Relaxed crystal structures

GaAl3O6 (C2/m), relaxed in r2SCAN:
{"group": "C2/m", "cell": {"a": 11.894, "b": 2.931, "c": 11.348, "beta": 104.12}, "sites": [["Ga", "4i", 0.0941, 0, 0.4001], ["Al", "4i", 0.0884, 0, 0.8967], ["Al", "4i", 0.3393, 0, 0.3366], ["Al", "4i", 0.3427, 0, 0.8454], ["O", "4i", 0.1583, 0, 0.0519], ["O", "4i", 0.1679, 0, 0.5615], ["O", "4i", 0.4957, 0, 0.1293], ["O", "4i", 0.5005, 0, 0.6286], ["O", "4i", 0.8257, 0, 0.2133], ["O", "4i", 0.8261, 0, 0.723]]}

ScAl3O6 (Pna21), relaxed in PBE0:
{"group": "Pna2_1", "cell": {"a": 4.98, "b": 8.416, "c": 9.34}, "sites": [["Al", "4a", 0.6755, 0.8377, 0], ["Al", "4a", 0.1837, 0.3479, 0.7669], ["Al", "4a", 0.8562, 0.6522, 0.7061], ["Sc", "4a", 0.6544, 0.4519, 0.9879], ["O", "4a", 0.3473, 0.835, 0.8944], ["O", "4a", 0.0148, 0.4839, 0.6308], ["O", "4a", 0.5352, 0.6843, 0.6408], ["O", "4a", 0.5092, 0.6753, 0.113], ["O", "4a", 0.8598, 0.3143, 0.8535], ["O", "4a", 0.3124, 0.5045, 0.8861]]}
